Relaxed structures: P3121 Te(10-10) on P212121 BaSiO3(001)

4 cells of Te(10-10) on 4 of BaSiO3(001), with [1-21-3] along [110]; the film is strained by −0.5% and −3.7% in the plane and +2.8% along its normal. The learned potential PET-MAD placed the film on the substrate, for up to three pairs of terminations. DFT then relaxed up to 6 Å on each side of the interface, with the rest of the substrate held and the rest of the film rigid, and the same atoms of each slab alone.

The interface (Ba24O72Si24Te72), relaxed in r2SCAN+rVV10:
192
Lattice="4.5694 5.5765 0 -9.1388 11.153 0 0 0 56" pbc="T T F"
O -1.097 2.272 7.438
O -5.666 7.848 7.438
O -1.097 7.848 7.438
O -5.666 13.425 7.438
Ba 1.258 3.793 7.729
Ba -3.311 9.37 7.729
Ba 1.258 9.37 7.729
Ba -3.311 14.946 7.729
O -1.102 5.154 8.225
O 3.467 5.154 8.225
O -5.672 10.731 8.225
O -1.102 10.731 8.225
Si -0.798 1.128 8.495
Si -5.368 6.704 8.495
Si -0.798 6.704 8.495
Si -5.368 12.281 8.495
O 0.84 1.173 8.876
O -3.729 6.75 8.876
O 0.84 6.75 8.876
O -3.729 12.326 8.876
O -1.443 7.092 10.004
O 3.126 7.092 10.004
O -6.013 12.668 10.004
O -1.443 12.668 10.004
Si -3.067 7.233 10.323
Si 1.502 7.233 10.323
Si -7.636 12.809 10.323
Si -3.067 12.809 10.323
O 1.205 3.227 10.512
O -3.364 8.803 10.512
O 1.205 8.804 10.512
O -3.364 14.38 10.512
Ba -1.025 4.535 11.179
Ba 3.545 4.535 11.179
Ba -5.594 10.111 11.179
Ba -1.025 10.111 11.179
O -3.41 6.241 11.528
O 1.159 6.241 11.528
O -7.98 11.817 11.528
O -3.41 11.817 11.528
O -1.158 3.43 13.562
O -5.727 9.006 13.562
O -1.158 9.006 13.562
O -5.727 14.583 13.562
Ba 1.054 1.756 13.885
Ba -3.515 7.333 13.885
Ba 1.054 7.333 13.885
Ba -3.515 12.909 13.885
O -1.171 6.024 14.473
O 3.398 6.024 14.473
O -5.74 11.601 14.473
O -1.171 11.601 14.473
Si -1.471 4.471 14.736
Si 3.098 4.471 14.736
Si -6.04 10.048 14.736
Si -1.471 10.048 14.736
O -3.093 4.358 15.105
O 1.476 4.358 15.105
O -7.663 9.934 15.105
O -3.093 9.934 15.105
O -0.809 4.007 16.194
O -5.378 9.584 16.194
O -0.809 9.584 16.194
O -5.378 15.16 16.194
Si 0.814 3.893 16.563
Si -3.756 9.47 16.563
Si 0.814 9.47 16.563
Si -3.756 15.046 16.563
O 1.114 2.341 16.826
O -3.456 7.917 16.826
O 1.114 7.917 16.826
O -3.456 13.494 16.826
Ba -1.231 6.609 17.414
Ba 3.339 6.609 17.414
Ba -5.8 12.185 17.414
Ba -1.231 12.185 17.414
O -3.443 4.935 17.737
O 1.127 4.935 17.737
O -8.012 10.512 17.737
O -3.443 10.512 17.737
O -5.668 13.304 19.747
O -1.133 2.091 19.813
O -5.651 7.705 19.758
O -1.063 7.664 19.796
Ba 1.271 3.819 20.126
Ba -3.299 9.371 20.101
Ba 1.256 9.365 20.117
Ba -3.272 14.969 20.091
O -5.631 10.734 20.742
O -1.079 10.688 20.716
O -1.083 5.079 20.772
O 3.529 5.097 20.8
Si -5.321 6.669 20.934
Si -5.324 12.299 20.943
Si -0.776 1.093 21.01
Si -0.77 6.64 20.99
O 0.847 1.261 21.333
O -3.693 6.778 21.251
O -3.699 12.435 21.26
O 0.854 6.728 21.355
O -1.438 7.122 22.434
O -1.4 12.72 22.387
O -5.982 12.797 22.39
O 3.123 7.11 22.478
Si -3.083 7.212 22.76
Si 1.484 7.225 22.823
Si -3.029 12.801 22.761
Si -7.613 12.857 22.805
O 1.22 3.262 23.03
O -3.378 8.778 22.951
O 1.19 8.788 23.001
O -3.308 14.36 23.027
Ba 3.666 4.476 23.536
Ba -5.577 10.17 23.533
Ba -1.042 4.515 23.61
Ba -1.08 10.107 23.572
O -3.424 6.109 23.848
O -3.345 11.662 23.815
O -7.878 11.751 23.914
O 1.119 6.175 23.978
Te 2.262 6.146 26.326
Te -5.759 12.878 26.318
Te -4.37 8.602 26.505
Te -3.364 4.627 26.565
Te 0.833 3.813 27.311
Te -7.257 10.668 27.41
Te -0.281 7.964 27.478
Te -1.455 12.091 27.453
Te -3.887 13.419 28.3
Te -0.422 0.892 28.405
Te -1.454 5.065 28.543
Te -2.637 9.268 28.561
Te 2.816 3.905 30.324
Te -4.031 6.688 30.321
Te 1.688 8.081 30.31
Te -5.2 10.875 30.316
Te 1.334 1.669 31.357
Te 0.192 5.852 31.357
Te -6.662 8.64 31.357
Te -0.95 10.034 31.357
Te -1.016 2.893 32.381
Te -2.158 7.075 32.381
Te -3.3 11.258 32.381
Te -4.443 15.44 32.381
Te -3.496 4.56 34.268
Te 2.216 5.955 34.268
Te -4.638 8.743 34.268
Te -5.781 12.925 34.268
Te 0.763 3.76 35.331
Te -0.379 7.943 35.331
Te -7.233 10.731 35.331
Te -1.522 12.125 35.331
Te -0.445 0.802 36.356
Te -1.587 4.984 36.356
Te -2.729 9.167 36.356
Te -3.872 13.349 36.356
Te 2.787 3.863 38.242
Te -4.067 6.652 38.242
Te 1.645 8.046 38.242
Te -5.209 10.834 38.242
Te 1.334 1.669 39.306
Te 0.192 5.852 39.306
Te -6.662 8.64 39.306
Te -0.95 10.034 39.306
Te -1.016 2.893 40.33
Te -2.158 7.075 40.33
Te -3.3 11.258 40.33
Te -4.443 15.44 40.33
Te -3.496 4.56 42.217
Te 2.216 5.955 42.217
Te -4.638 8.743 42.217
Te -5.781 12.925 42.217
Te 0.763 3.76 43.281
Te -0.379 7.943 43.281
Te -7.233 10.731 43.281
Te -1.522 12.125 43.281
Te -0.486 0.718 44.313
Te -1.629 4.9 44.313
Te -2.771 9.083 44.313
Te -3.913 13.265 44.313
Te 2.613 3.57 46.3
Te -4.241 6.358 46.3
Te 1.47 7.752 46.3
Te -5.384 10.54 46.3
Te 0.019 5.532 47.418
Te -1.124 9.714 47.418
Te -7.978 12.502 47.418
Te -2.266 13.897 47.418
Te -1.22 2.484 48.377
Te -2.362 6.666 48.377
Te -3.505 10.848 48.377
Te -4.647 15.031 48.377

The strained slab of P3121 Te(10-10) alone (Te72), relaxed in r2SCAN+rVV10:
72
Lattice="4.5694 5.5765 0 -9.1388 11.153 0 0 0 35.84" pbc="T T F"
Te -3.361 4.54 7.008
Te 2.351 5.934 7.008
Te -4.503 8.722 7.008
Te -5.645 12.905 7.008
Te 0.872 3.721 7.986
Te -0.27 7.904 7.986
Te -7.124 10.692 7.986
Te -1.413 12.086 7.986
Te -0.351 0.819 9.019
Te -1.494 5.001 9.019
Te -2.636 9.184 9.019
Te -3.779 13.366 9.019
Te 2.798 3.78 10.926
Te -4.056 6.568 10.926
Te 1.655 7.962 10.926
Te -5.199 10.75 10.926
Te 0.168 5.723 11.96
Te -6.686 8.511 11.96
Te -0.975 9.906 11.96
Te -7.829 12.694 11.96
Te -1.04 2.765 12.984
Te -2.182 6.947 12.984
Te -3.325 11.13 12.984
Te -4.467 15.312 12.984
Te -3.52 4.432 14.871
Te 2.192 5.826 14.871
Te -4.662 8.614 14.871
Te -5.805 12.797 14.871
Te 0.739 3.632 15.934
Te -0.403 7.814 15.934
Te -7.258 10.603 15.934
Te -1.546 11.997 15.934
Te -0.469 0.674 16.958
Te -1.611 4.856 16.958
Te -2.753 9.038 16.958
Te -3.896 13.221 16.958
Te 2.763 3.735 18.845
Te -4.091 6.523 18.845
Te 1.621 7.917 18.845
Te -5.234 10.706 18.845
Te 0.168 5.723 19.909
Te -6.686 8.511 19.909
Te -0.975 9.906 19.909
Te -7.829 12.694 19.909
Te -1.04 2.765 20.933
Te -2.182 6.947 20.933
Te -3.325 11.13 20.933
Te -4.467 15.312 20.933
Te -3.52 4.432 22.82
Te 2.192 5.826 22.82
Te -4.662 8.614 22.82
Te -5.805 12.797 22.82
Te 0.739 3.632 23.884
Te -0.403 7.814 23.884
Te -7.258 10.603 23.884
Te -1.546 11.997 23.884
Te -1.653 4.772 24.915
Te 4.059 6.166 24.915
Te -2.795 8.954 24.915
Te -3.938 13.137 24.915
Te 2.589 3.441 26.903
Te -4.266 6.229 26.903
Te 1.446 7.624 26.903
Te -5.408 10.412 26.903
Te -0.005 5.403 28.021
Te -1.148 9.586 28.021
Te -8.002 12.374 28.021
Te -2.29 13.768 28.021
Te -1.244 2.355 28.979
Te -2.387 6.538 28.979
Te -3.529 10.72 28.979
Te -4.671 14.902 28.979
